Relaxed structures from a DFT study of these cases:
- a single Co adatom on α-cristobalite SiO2(101) with 4.9 F per nm²
- a 2-atom Co cluster on α-cristobalite SiO2(101) with 4.9 F per nm²
- a 3-atom Co cluster on α-cristobalite SiO2(101) with 4.9 F per nm²
- a 4-atom Co cluster on α-cristobalite SiO2(101) with 4.9 F per nm²
- a 5-atom Co cluster on α-cristobalite SiO2(101) with 4.9 F per nm²
- a 6-atom Co cluster on α-cristobalite SiO2(101) with 4.9 F per nm²

They can include metastable forms and reference structures, such as a clean host or a free molecule. Learned potentials proposed many of the starting structures, and made any amorphous part.

A slab (Co4F8H8O56Si32, net moment 8 μB), relaxed in r2SCAN+rVV10 with the first 40 atoms held:
108
Lattice="12.8567 0 0 -2.0524 12.6918 0 0 0 26.7" pbc="T T F"
H 7.08 2.814 2
H 3.353 5.987 2
H -0.375 9.16 2
H 8.755 12.333 2
H 1.73 0.184 2.474
H 10.859 3.357 2.474
H 7.132 6.53 2.474
H 3.405 9.703 2.474
O 5.86 1.102 3.332
O 2.133 4.275 3.332
O 11.262 7.448 3.332
O 7.535 10.621 3.332
Si 6.589 2.542 3.355
Si 2.862 5.715 3.355
Si -0.866 8.888 3.355
Si 8.264 12.061 3.355
Si 2.254 0.294 3.843
O 9.267 0.518 3.774
Si 11.383 3.467 3.843
O 5.539 3.691 3.774
Si 7.656 6.64 3.843
O 1.812 6.864 3.774
Si 3.929 9.813 3.843
O 10.941 10.037 3.774
O 0 2.816 3.898
O 9.129 5.989 3.898
O 5.402 9.162 3.898
O 1.675 12.335 3.898
Si 5.232 0.017 4.345
O 2.383 1.84 4.29
Si 1.505 3.19 4.345
O 11.512 5.013 4.29
Si 10.634 6.363 4.345
O 7.785 8.186 4.29
Si 6.907 9.536 4.345
O 4.058 11.359 4.29
O 7.806 2.578 4.414
O 4.078 5.75 4.414
O 0.351 8.923 4.414
O 9.48 12.096 4.414
Si 5.377 4.894 4.845
Si 1.645 8.062 4.835
Si 10.78 11.237 4.849
Si 9.104 1.718 4.85
O 10.406 2.676 4.866
O 6.681 5.848 4.864
O 2.956 9.004 4.856
O -0.78 12.2 4.857
O 5.26 0.662 5.822
O 1.53 3.82 5.839
O 10.665 6.999 5.831
O 6.954 10.188 5.821
O 5.185 4.332 6.347
O 1.458 7.388 6.298
O 10.591 10.645 6.329
O 8.914 1.146 6.353
Si 4.691 0.474 7.32
Si 10.14 6.814 7.34
O 5.649 8.537 7.348
Si 6.414 9.956 7.316
Si 1.028 3.672 7.363
O 9.434 5.367 7.441
O 0.187 2.305 7.488
O 1.849 11.796 7.45
O 3.727 1.717 7.675
O 0.116 4.959 7.744
Si 2.137 7.776 7.706
O 9.103 7.984 7.725
O 5.359 11.124 7.694
Si 9.541 1.317 7.838
Si 5.821 4.525 7.821
O 2.339 9.347 7.825
O -0.123 10.193 7.808
Si -1.579 10.864 7.79
O 11.01 0.674 7.91
O 7.293 3.872 7.873
O 3.546 7.008 7.896
O -1.467 12.453 8.094
O 5.97 6.086 8.215
O 5.964 0.557 8.334
O 9.664 2.873 8.251
Si 5.055 7.399 8.311
Si 12.521 1.044 8.353
O 2.259 3.723 8.404
Si 8.788 4.215 8.355
O 11.381 6.926 8.376
O 7.627 10.027 8.375
Si 1.377 10.568 8.462
Si 5.172 12.348 8.714
Si 3.554 2.853 8.798
Si -0.142 6.144 8.79
Si 8.96 9.206 8.78
O 10.258 10.142 8.823
O 8.553 0.536 8.867
O 4.857 3.795 8.883
O 1.102 7.225 8.89
F 8.781 4.709 9.847
F 5.073 7.954 9.787
F 12.537 1.469 9.862
F 4.817 11.674 10.14
F 3.345 2.211 10.211
F 8.739 8.609 10.214
F -0.288 5.599 10.253
Co 1.25 8.657 10.477
Co 2.982 10.562 10.502
Co 0.83 10.822 10.633
F -0.624 11.737 10.96
Co 2.199 9.475 12.262

A slab (Co4F8H8O56Si32, net moment 8 μB), relaxed in PBEsol with the first 40 atoms held:
108
Lattice="12.8567 0 0 -2.0524 12.6918 0 0 0 26.7" pbc="T T F"
H 7.08 2.814 2
H 3.353 5.987 2
H -0.375 9.16 2
H 8.755 12.333 2
H 1.73 0.184 2.474
H 10.859 3.357 2.474
H 7.132 6.53 2.474
H 3.405 9.703 2.474
O 5.86 1.102 3.332
O 2.133 4.275 3.332
O 11.262 7.448 3.332
O 7.535 10.621 3.332
Si 6.589 2.542 3.355
Si 2.862 5.715 3.355
Si -0.866 8.888 3.355
Si 8.264 12.061 3.355
Si 2.254 0.294 3.843
O 9.267 0.518 3.774
Si 11.383 3.467 3.843
O 5.539 3.691 3.774
Si 7.656 6.64 3.843
O 1.812 6.864 3.774
Si 3.929 9.813 3.843
O 10.941 10.037 3.774
O 0 2.816 3.898
O 9.129 5.989 3.898
O 5.402 9.162 3.898
O 1.675 12.335 3.898
Si 5.232 0.017 4.345
O 2.383 1.84 4.29
Si 1.505 3.19 4.345
O 11.512 5.013 4.29
Si 10.634 6.363 4.345
O 7.785 8.186 4.29
Si 6.907 9.536 4.345
O 4.058 11.359 4.29
O 7.806 2.578 4.414
O 4.078 5.75 4.414
O 0.351 8.923 4.414
O 9.48 12.096 4.414
Si 9.108 1.718 4.858
O 10.416 2.673 4.884
Si 5.377 4.893 4.854
O 6.686 5.847 4.884
Si 1.65 8.061 4.862
O 2.957 9.023 4.88
Si 10.781 11.237 4.857
O -0.768 12.195 4.883
O 5.24 0.657 5.848
O 1.551 3.83 5.824
O 6.946 10.162 5.845
O 10.68 6.962 5.856
O 8.912 1.124 6.355
O 5.156 4.307 6.353
O 1.447 7.473 6.355
O 10.584 10.655 6.357
Si 1.015 3.624 7.332
Si 6.422 9.871 7.349
Si 4.753 0.361 7.364
O 0.327 2.159 7.435
Si 10.224 6.735 7.402
O 5.691 8.427 7.353
O 1.957 11.621 7.376
O 9.451 5.309 7.477
O -0.001 4.798 7.702
Si 9.547 1.272 7.844
O 7.326 3.797 7.782
Si 5.858 4.453 7.812
Si 2.072 7.615 7.846
O 9.156 7.909 7.768
Si -1.636 10.818 7.844
O 5.348 11.008 7.775
O 11.041 0.64 7.878
O 3.688 1.484 7.874
O 3.555 6.946 7.885
O -0.17 10.132 7.901
O 9.661 2.807 8.323
O 2.321 3.703 8.309
O 5.97 5.994 8.291
Si 5.055 7.323 8.343
O 2.258 9.178 8.264
O -1.455 12.377 8.257
O 5.999 0.431 8.394
Si 12.537 1.01 8.357
Si 8.792 4.165 8.393
O 11.447 6.838 8.45
O 7.64 9.941 8.412
Si 1.336 10.494 8.353
Si 3.564 2.809 8.774
Si 8.96 9.102 8.836
Si 5.226 12.23 8.828
O 8.613 0.441 8.872
O 4.93 3.639 8.878
O 1.119 6.875 8.923
O 10.239 10.089 8.9
Si -0.346 5.709 9.049
F 11.219 4.629 9.672
F 5.057 7.88 9.823
F 1.349 11.042 9.839
F 12.534 1.493 9.87
F 8.555 4.631 9.885
F 3.187 2.405 10.311
F 8.743 8.53 10.29
F 4.98 11.681 10.285
Co 1.365 6.077 10.676
Co -0.089 4.554 11.084
Co 1.9 3.773 11.324
Co 1.715 5.362 12.661

A slab (Co4F8H8O56Si32, net moment 8 μB), relaxed in rev-vdW-DF2 with the first 40 atoms held:
108
Lattice="12.8567 0 0 -2.0524 12.6918 0 0 0 26.7" pbc="T T F"
H 7.08 2.814 2
H 3.353 5.987 2
H -0.375 9.16 2
H 8.755 12.333 2
H 1.73 0.184 2.474
H 10.859 3.357 2.474
H 7.132 6.53 2.474
H 3.405 9.703 2.474
O 5.86 1.102 3.332
O 2.133 4.275 3.332
O 11.262 7.448 3.332
O 7.535 10.621 3.332
Si 6.589 2.542 3.355
Si 2.862 5.715 3.355
Si -0.866 8.888 3.355
Si 8.264 12.061 3.355
Si 2.254 0.294 3.843
O 9.267 0.518 3.774
Si 11.383 3.467 3.843
O 5.539 3.691 3.774
Si 7.656 6.64 3.843
O 1.812 6.864 3.774
Si 3.929 9.813 3.843
O 10.941 10.037 3.774
O 0 2.816 3.898
O 9.129 5.989 3.898
O 5.402 9.162 3.898
O 1.675 12.335 3.898
Si 5.232 0.017 4.345
O 2.383 1.84 4.29
Si 1.505 3.19 4.345
O 11.512 5.013 4.29
Si 10.634 6.363 4.345
O 7.785 8.186 4.29
Si 6.907 9.536 4.345
O 4.058 11.359 4.29
O 7.806 2.578 4.414
O 4.078 5.75 4.414
O 0.351 8.923 4.414
O 9.48 12.096 4.414
Si 9.106 1.716 4.867
O 10.417 2.673 4.894
Si 5.375 4.889 4.86
O 6.687 5.846 4.894
Si 1.647 8.058 4.866
O 2.959 9.02 4.892
Si 10.78 11.234 4.864
O -0.766 12.194 4.893
O 5.245 0.663 5.849
O 1.557 3.847 5.82
O 6.948 10.169 5.846
O 10.683 6.98 5.853
O 8.906 1.112 6.362
O 5.138 4.29 6.353
O 1.43 7.456 6.358
O 10.575 10.639 6.362
Si 1.012 3.607 7.323
O 5.673 8.405 7.316
Si 6.4 9.858 7.341
O 1.954 11.589 7.336
Si 4.734 0.346 7.356
O 0.31 2.139 7.38
Si 10.221 6.736 7.396
O 9.47 5.292 7.458
O -0.014 4.772 7.711
O 7.328 3.776 7.754
Si 5.849 4.422 7.811
Si 2.062 7.591 7.848
O 9.131 7.893 7.772
O 5.318 10.993 7.766
O 11.035 0.613 7.896
Si 9.54 1.254 7.857
O 3.651 1.455 7.864
O 3.543 6.913 7.895
O -0.178 10.105 7.914
Si -1.646 10.799 7.853
Si 12.541 1.002 8.342
O 9.667 2.795 8.333
O 2.305 3.67 8.319
O 5.967 5.97 8.289
Si 5.054 7.303 8.33
O 2.25 9.152 8.28
Si 1.335 10.481 8.343
O -1.452 12.363 8.259
O 5.968 0.413 8.409
Si 8.79 4.154 8.375
O 11.456 6.858 8.436
O 7.607 9.92 8.424
Si 3.548 2.771 8.794
Si 8.934 9.087 8.846
Si 5.201 12.211 8.833
O 8.59 0.426 8.878
O 4.928 3.593 8.873
O 1.099 6.843 8.926
O 10.217 10.075 8.906
Si -0.331 5.726 9.033
F 11.211 4.715 9.721
F 12.566 1.533 9.845
F 5.081 7.902 9.802
F 1.368 11.065 9.821
F 8.534 4.646 9.862
F 3.197 2.346 10.324
F 8.719 8.501 10.301
F 4.961 11.638 10.289
Co 1.621 6.122 10.698
Co -0.016 4.757 11.057
Co 2.174 4.065 11.38
Co 3.276 5.804 12.108

A slab (Co4F8H8O56Si32, net moment 6 μB), relaxed in PBEsol with the first 40 atoms held:
108
Lattice="12.8567 0 0 -2.0524 12.6918 0 0 0 26.7" pbc="T T F"
H 7.08 2.814 2
H 3.353 5.987 2
H -0.375 9.16 2
H 8.755 12.333 2
H 1.73 0.184 2.474
H 10.859 3.357 2.474
H 7.132 6.53 2.474
H 3.405 9.703 2.474
O 5.86 1.102 3.332
O 2.133 4.275 3.332
O 11.262 7.448 3.332
O 7.535 10.621 3.332
Si 6.589 2.542 3.355
Si 2.862 5.715 3.355
Si -0.866 8.888 3.355
Si 8.264 12.061 3.355
Si 2.254 0.294 3.843
O 9.267 0.518 3.774
Si 11.383 3.467 3.843
O 5.539 3.691 3.774
Si 7.656 6.64 3.843
O 1.812 6.864 3.774
Si 3.929 9.813 3.843
O 10.941 10.037 3.774
O 0 2.816 3.898
O 9.129 5.989 3.898
O 5.402 9.162 3.898
O 1.675 12.335 3.898
Si 5.232 0.017 4.345
O 2.383 1.84 4.29
Si 1.505 3.19 4.345
O 11.512 5.013 4.29
Si 10.634 6.363 4.345
O 7.785 8.186 4.29
Si 6.907 9.536 4.345
O 4.058 11.359 4.29
O 7.806 2.578 4.414
O 4.078 5.75 4.414
O 0.351 8.923 4.414
O 9.48 12.096 4.414
Si 9.105 1.72 4.852
O 10.414 2.673 4.884
Si 5.378 4.89 4.858
O 6.685 5.85 4.879
Si 1.653 8.064 4.856
O 2.958 9.024 4.881
Si 10.78 11.236 4.859
O -0.766 12.19 4.883
O 1.526 3.801 5.847
O 10.652 6.979 5.849
O 6.972 10.176 5.835
O 5.296 0.591 5.876
O 8.861 1.143 6.346
O 5.175 4.301 6.348
O 1.451 7.479 6.352
O 10.57 10.645 6.353
Si 10.085 6.727 7.346
O 5.563 8.513 7.291
Si 6.377 9.905 7.31
Si 4.684 0.458 7.371
O 0.22 2.179 7.446
Si 1.009 3.598 7.375
O 9.313 5.302 7.371
O 1.823 11.749 7.461
O 3.801 1.744 7.708
O -0.046 4.793 7.711
O 9.036 7.903 7.73
O 5.336 11.099 7.676
O 10.983 0.637 7.832
Si 9.521 1.31 7.82
Si 5.752 4.519 7.848
Si 2.045 7.677 7.851
Si -1.707 10.822 7.861
O 7.203 3.791 7.974
O 3.508 6.992 7.968
O -0.235 10.15 7.962
O 5.99 6.096 8.176
O 2.212 9.251 8.221
O 9.639 2.857 8.275
Si 5.032 7.384 8.32
O -1.567 12.37 8.293
Si 12.462 1.028 8.388
O 2.215 3.703 8.432
Si 8.719 4.182 8.374
O 11.286 6.788 8.43
O 7.544 9.934 8.43
Si 1.268 10.551 8.39
O 5.907 0.395 8.519
Si -0.233 5.958 8.815
Si 8.869 9.084 8.824
Si 5.235 12.24 8.798
O 8.558 0.521 8.867
O 4.689 3.927 8.904
O 1.034 6.961 8.888
O 10.158 10.049 8.88
Si 3.345 2.653 9.036
F 2.061 1.48 9.575
F 5.13 7.943 9.797
F 12.277 1.504 9.884
F 8.775 4.729 9.856
F 1.317 11.003 9.908
F 5.023 11.617 10.243
F -0.424 5.345 10.256
F 8.662 8.482 10.265
Co 5.358 0.942 10.451
Co 4.737 3.253 10.691
Co 3.385 1.523 11.043
Co 5.235 1.956 12.327

A slab (Co4F8H8O56Si32, net moment 8 μB), relaxed in rev-vdW-DF2 with the first 40 atoms held:
108
Lattice="12.8567 0 0 -2.0524 12.6918 0 0 0 26.7" pbc="T T F"
H 7.08 2.814 2
H 3.353 5.987 2
H -0.375 9.16 2
H 8.755 12.333 2
H 1.73 0.184 2.474
H 10.859 3.357 2.474
H 7.132 6.53 2.474
H 3.405 9.703 2.474
O 5.86 1.102 3.332
O 2.133 4.275 3.332
O 11.262 7.448 3.332
O 7.535 10.621 3.332
Si 6.589 2.542 3.355
Si 2.862 5.715 3.355
Si -0.866 8.888 3.355
Si 8.264 12.061 3.355
Si 2.254 0.294 3.843
O 9.267 0.518 3.774
Si 11.383 3.467 3.843
O 5.539 3.691 3.774
Si 7.656 6.64 3.843
O 1.812 6.864 3.774
Si 3.929 9.813 3.843
O 10.941 10.037 3.774
O 0 2.816 3.898
O 9.129 5.989 3.898
O 5.402 9.162 3.898
O 1.675 12.335 3.898
Si 5.232 0.017 4.345
O 2.383 1.84 4.29
Si 1.505 3.19 4.345
O 11.512 5.013 4.29
Si 10.634 6.363 4.345
O 7.785 8.186 4.29
Si 6.907 9.536 4.345
O 4.058 11.359 4.29
O 7.806 2.578 4.414
O 4.078 5.75 4.414
O 0.351 8.923 4.414
O 9.48 12.096 4.414
Si 9.102 1.718 4.858
O 10.416 2.671 4.894
Si 5.376 4.886 4.866
O 6.686 5.848 4.888
Si 1.651 8.061 4.862
O 2.959 9.024 4.891
Si 10.778 11.233 4.866
O -0.764 12.189 4.893
O 1.525 3.809 5.848
O 10.654 6.994 5.848
O 6.971 10.191 5.833
O 5.306 0.607 5.876
O 8.845 1.127 6.348
O 5.159 4.28 6.349
O 1.439 7.464 6.355
O 10.563 10.621 6.355
O 9.31 5.286 7.335
Si 10.066 6.726 7.336
O 5.545 8.506 7.259
Si 6.351 9.908 7.297
Si 4.657 0.456 7.355
O 0.192 2.157 7.41
Si 0.981 3.586 7.368
O 1.806 11.731 7.403
O 3.773 1.735 7.715
O -0.082 4.781 7.703
O 8.998 7.892 7.72
O 5.295 11.099 7.656
O 10.959 0.598 7.844
Si 9.501 1.29 7.827
Si 5.746 4.495 7.851
Si 2.039 7.654 7.856
Si -1.72 10.796 7.869
O 7.204 3.762 7.958
O 3.505 6.964 7.964
O -0.242 10.124 7.98
O 6.003 6.085 8.151
O 2.215 9.235 8.219
O 9.644 2.842 8.274
Si 5.036 7.367 8.296
O -1.578 12.35 8.287
Si 12.447 1.01 8.374
O 2.17 3.673 8.449
Si 8.72 4.17 8.352
O 11.259 6.786 8.437
O 7.509 9.933 8.434
Si 1.271 10.542 8.365
O 5.847 0.375 8.554
Si -0.26 5.945 8.816
Si 8.832 9.071 8.824
Si 5.194 12.223 8.802
O 8.511 0.518 8.869
O 4.702 3.912 8.927
O 1.019 6.94 8.891
O 10.133 10.027 8.884
Si 3.273 2.595 9.078
F 2.078 1.408 9.585
F 8.775 4.745 9.831
F 5.141 7.944 9.773
F 12.274 1.517 9.867
F 1.357 11.046 9.874
F 5.002 11.568 10.239
F -0.451 5.318 10.257
F 8.617 8.454 10.264
Co 5.281 0.979 10.48
Co 4.677 3.295 10.766
Co 3.38 1.657 11.384
Co 5.407 1.952 12.42

A slab (Co5F8H8O56Si32, net moment 11 μB), relaxed in r2SCAN+rVV10 with the first 40 atoms held:
109
Lattice="12.8567 0 0 -2.0524 12.6918 0 0 0 26.7" pbc="T T F"
H 7.08 2.814 2
H 3.353 5.987 2
H -0.375 9.16 2
H 8.755 12.333 2
H 1.73 0.184 2.474
H 10.859 3.357 2.474
H 7.132 6.53 2.474
H 3.405 9.703 2.474
O 5.86 1.102 3.332
O 2.133 4.275 3.332
O 11.262 7.448 3.332
O 7.535 10.621 3.332
Si 6.589 2.542 3.355
Si 2.862 5.715 3.355
Si -0.866 8.888 3.355
Si 8.264 12.061 3.355
Si 2.254 0.294 3.843
O 9.267 0.518 3.774
Si 11.383 3.467 3.843
O 5.539 3.691 3.774
Si 7.656 6.64 3.843
O 1.812 6.864 3.774
Si 3.929 9.813 3.843
O 10.941 10.037 3.774
O 0 2.816 3.898
O 9.129 5.989 3.898
O 5.402 9.162 3.898
O 1.675 12.335 3.898
Si 5.232 0.017 4.345
O 2.383 1.84 4.29
Si 1.505 3.19 4.345
O 11.512 5.013 4.29
Si 10.634 6.363 4.345
O 7.785 8.186 4.29
Si 6.907 9.536 4.345
O 4.058 11.359 4.29
O 7.806 2.578 4.414
O 4.078 5.75 4.414
O 0.351 8.923 4.414
O 9.48 12.096 4.414
Si 9.104 1.719 4.847
Si 5.376 4.892 4.845
Si 1.649 8.065 4.846
Si 10.78 11.236 4.847
O 10.407 2.674 4.865
O 6.68 5.846 4.865
O 2.954 9.019 4.865
O -0.777 12.196 4.864
O 5.265 0.658 5.828
O 1.529 3.826 5.832
O 10.663 6.991 5.832
O 6.93 10.163 5.834
O 8.91 1.129 6.335
O 5.17 4.3 6.331
O 1.444 7.476 6.333
O 10.592 10.624 6.326
Si 4.687 0.378 7.309
O 0.167 2.156 7.306
Si 0.95 3.571 7.315
O 9.317 5.308 7.314
Si 10.079 6.733 7.311
O 5.612 8.473 7.326
Si 6.36 9.905 7.321
O 1.889 11.637 7.276
O 3.642 1.542 7.709
O -0.076 4.746 7.721
O 9.048 7.912 7.694
O 5.324 11.074 7.717
Si 9.485 1.299 7.837
Si 5.76 4.46 7.828
Si 2.046 7.646 7.826
Si -1.668 10.809 7.822
O 7.226 3.794 7.92
O 3.508 6.969 7.913
O -0.199 10.16 7.93
O 10.953 0.636 7.956
O 9.635 2.858 8.235
O 5.911 6.016 8.235
O 2.205 9.199 8.226
O -1.527 12.387 8.151
Si 12.477 1.007 8.285
Si 8.735 4.188 8.315
Si 5.018 7.351 8.318
Si 1.319 10.538 8.314
O 5.884 0.413 8.39
O 2.152 3.574 8.39
O 11.281 6.765 8.385
O 7.567 9.943 8.392
O 8.484 0.54 8.838
Si 3.47 2.735 8.784
O 4.758 3.696 8.831
Si -0.254 5.945 8.79
O 1.046 6.888 8.838
Si 8.884 9.103 8.77
O 10.173 10.055 8.817
Si 5.145 12.267 8.794
F -0.246 1.555 9.776
F 8.794 4.759 9.778
F 5.072 7.912 9.784
F 1.458 11.15 9.753
F 3.26 2.132 10.216
F -0.446 5.345 10.23
F 8.666 8.448 10.193
F 4.949 11.66 10.223
Co -1.577 12.661 11.448
Co -0.605 8.213 11.593
Co -1.101 10.431 11.564
Co 10.106 8.945 12.131
Co 9.88 11.211 12.595

A slab (Co5F8H8O56Si32, net moment 11 μB), relaxed in r2SCAN+rVV10 with the first 40 atoms held:
109
Lattice="12.8567 0 0 -2.0524 12.6918 0 0 0 26.7" pbc="T T F"
H 7.08 2.814 2
H 3.353 5.987 2
H -0.375 9.16 2
H 8.755 12.333 2
H 1.73 0.184 2.474
H 10.859 3.357 2.474
H 7.132 6.53 2.474
H 3.405 9.703 2.474
O 5.86 1.102 3.332
O 2.133 4.275 3.332
O 11.262 7.448 3.332
O 7.535 10.621 3.332
Si 6.589 2.542 3.355
Si 2.862 5.715 3.355
Si -0.866 8.888 3.355
Si 8.264 12.061 3.355
Si 2.254 0.294 3.843
O 9.267 0.518 3.774
Si 11.383 3.467 3.843
O 5.539 3.691 3.774
Si 7.656 6.64 3.843
O 1.812 6.864 3.774
Si 3.929 9.813 3.843
O 10.941 10.037 3.774
O 0 2.816 3.898
O 9.129 5.989 3.898
O 5.402 9.162 3.898
O 1.675 12.335 3.898
Si 5.232 0.017 4.345
O 2.383 1.84 4.29
Si 1.505 3.19 4.345
O 11.512 5.013 4.29
Si 10.634 6.363 4.345
O 7.785 8.186 4.29
Si 6.907 9.536 4.345
O 4.058 11.359 4.29
O 7.806 2.578 4.414
O 4.078 5.75 4.414
O 0.351 8.923 4.414
O 9.48 12.096 4.414
Si 9.103 1.719 4.846
Si 5.376 4.892 4.846
Si 1.65 8.065 4.848
O 10.408 2.673 4.867
O 6.68 5.847 4.867
O 2.955 9.019 4.866
Si 10.777 11.234 4.855
O -0.775 12.19 4.867
O 5.285 0.677 5.819
O 1.531 3.809 5.838
O 10.662 6.997 5.829
O 6.92 10.178 5.824
O 8.898 1.125 6.332
O 5.173 4.3 6.332
O 1.447 7.489 6.34
O 10.58 10.645 6.35
O 1.941 11.593 7.188
Si 4.703 0.356 7.287
O 0.208 2.099 7.317
Si 0.965 3.529 7.324
O 9.356 5.275 7.302
Si 10.103 6.709 7.314
O 5.684 8.444 7.343
Si 6.388 9.898 7.319
O 3.634 1.485 7.716
O -0.07 4.694 7.731
O 9.051 7.861 7.723
O 5.327 11.034 7.746
Si 9.49 1.278 7.829
Si 5.77 4.436 7.829
Si 2.056 7.627 7.834
Si -1.668 10.795 7.847
O 10.956 0.611 7.917
O 7.245 3.785 7.905
O 3.535 6.986 7.891
O -0.179 10.178 7.9
O 9.647 2.832 8.244
Si 1.342 10.536 8.248
Si 12.464 0.994 8.325
Si 8.755 4.168 8.306
O 5.909 5.985 8.266
Si 5.044 7.338 8.326
O 2.201 9.184 8.26
O 7.638 9.985 8.335
O -1.559 12.348 8.264
O 5.888 0.38 8.381
O 2.176 3.542 8.392
O 11.321 6.743 8.367
O 8.492 0.514 8.833
Si 3.484 2.691 8.783
O 4.785 3.636 8.819
Si -0.232 5.903 8.796
O 1.086 6.821 8.83
Si 8.883 9.069 8.779
Si 5.152 12.245 8.801
O 10.234 9.956 8.855
F 1.515 11.299 9.641
F 12.509 1.584 9.783
F 8.81 4.751 9.767
F 5.076 7.908 9.79
F 3.291 2.089 10.218
F -0.459 5.267 10.217
F 8.555 8.485 10.196
F 4.946 11.665 10.241
Co 11.149 9.667 11.307
Co 0.215 10.896 11.439
Co 11.165 7.451 11.818
Co 0.209 8.674 11.956
Co -1.876 11.715 12.142

A slab (Co5F8H8O56Si32, net moment 11 μB), relaxed in r2SCAN+rVV10 with the first 40 atoms held:
109
Lattice="12.8567 0 0 -2.0524 12.6918 0 0 0 26.7" pbc="T T F"
H 7.08 2.814 2
H 3.353 5.987 2
H -0.375 9.16 2
H 8.755 12.333 2
H 1.73 0.184 2.474
H 10.859 3.357 2.474
H 7.132 6.53 2.474
H 3.405 9.703 2.474
O 5.86 1.102 3.332
O 2.133 4.275 3.332
O 11.262 7.448 3.332
O 7.535 10.621 3.332
Si 6.589 2.542 3.355
Si 2.862 5.715 3.355
Si -0.866 8.888 3.355
Si 8.264 12.061 3.355
Si 2.254 0.294 3.843
O 9.267 0.518 3.774
Si 11.383 3.467 3.843
O 5.539 3.691 3.774
Si 7.656 6.64 3.843
O 1.812 6.864 3.774
Si 3.929 9.813 3.843
O 10.941 10.037 3.774
O 0 2.816 3.898
O 9.129 5.989 3.898
O 5.402 9.162 3.898
O 1.675 12.335 3.898
Si 5.232 0.017 4.345
O 2.383 1.84 4.29
Si 1.505 3.19 4.345
O 11.512 5.013 4.29
Si 10.634 6.363 4.345
O 7.785 8.186 4.29
Si 6.907 9.536 4.345
O 4.058 11.359 4.29
O 7.806 2.578 4.414
O 4.078 5.75 4.414
O 0.351 8.923 4.414
O 9.48 12.096 4.414
Si 9.106 1.717 4.849
Si 5.376 4.892 4.847
Si 1.649 8.065 4.845
Si 10.778 11.238 4.845
O 10.407 2.675 4.865
O 6.68 5.846 4.866
O 2.953 9.019 4.866
O -0.775 12.193 4.866
O 5.25 0.644 5.836
O 1.535 3.818 5.834
O 10.667 7.004 5.829
O 6.939 10.16 5.834
O 8.926 1.113 6.332
O 5.164 4.306 6.334
O 1.441 7.472 6.329
O 10.57 10.649 6.332
Si 4.663 0.377 7.314
O 0.2 2.122 7.303
Si 0.956 3.553 7.315
O 9.303 5.31 7.257
Si 10.074 6.733 7.304
O 5.587 8.468 7.3
Si 6.349 9.894 7.311
O 1.849 11.642 7.3
O 3.631 1.55 7.715
O -0.088 4.718 7.706
O 9.043 7.904 7.707
O 5.307 11.069 7.683
Si 9.489 1.296 7.842
Si 5.747 4.469 7.835
Si 2.024 7.636 7.829
Si -1.702 10.803 7.831
O 7.216 3.809 7.918
O 3.489 6.97 7.927
O -0.237 10.133 7.926
O 10.962 0.645 7.974
O 9.63 2.868 8.184
O 5.896 6.026 8.24
O 2.174 9.194 8.232
O -1.543 12.361 8.236
Si 12.486 1.007 8.313
Si 8.734 4.193 8.266
Si 5.003 7.359 8.314
Si 1.276 10.524 8.311
O 5.86 0.394 8.396
O 2.147 3.579 8.4
O 11.263 6.731 8.395
O 7.54 9.922 8.398
O 8.472 0.518 8.812
Si 3.466 2.739 8.798
O 4.75 3.703 8.834
Si -0.267 5.907 8.786
O 1.016 6.876 8.827
Si 8.861 9.089 8.794
O 10.149 10.051 8.834
Si 5.135 12.259 8.759
F 8.84 4.824 9.719
F -0.219 1.601 9.783
F 5.064 7.947 9.77
F 1.342 11.104 9.77
F 3.263 2.131 10.226
F -0.45 5.288 10.215
F 8.67 8.468 10.217
F 4.919 11.571 10.172
Co 11.065 2.301 11.416
Co 9.044 3.372 11.652
Co 5.506 12.546 12.209
Co 9.294 1.227 12.336
Co 7.21 2.183 12.384
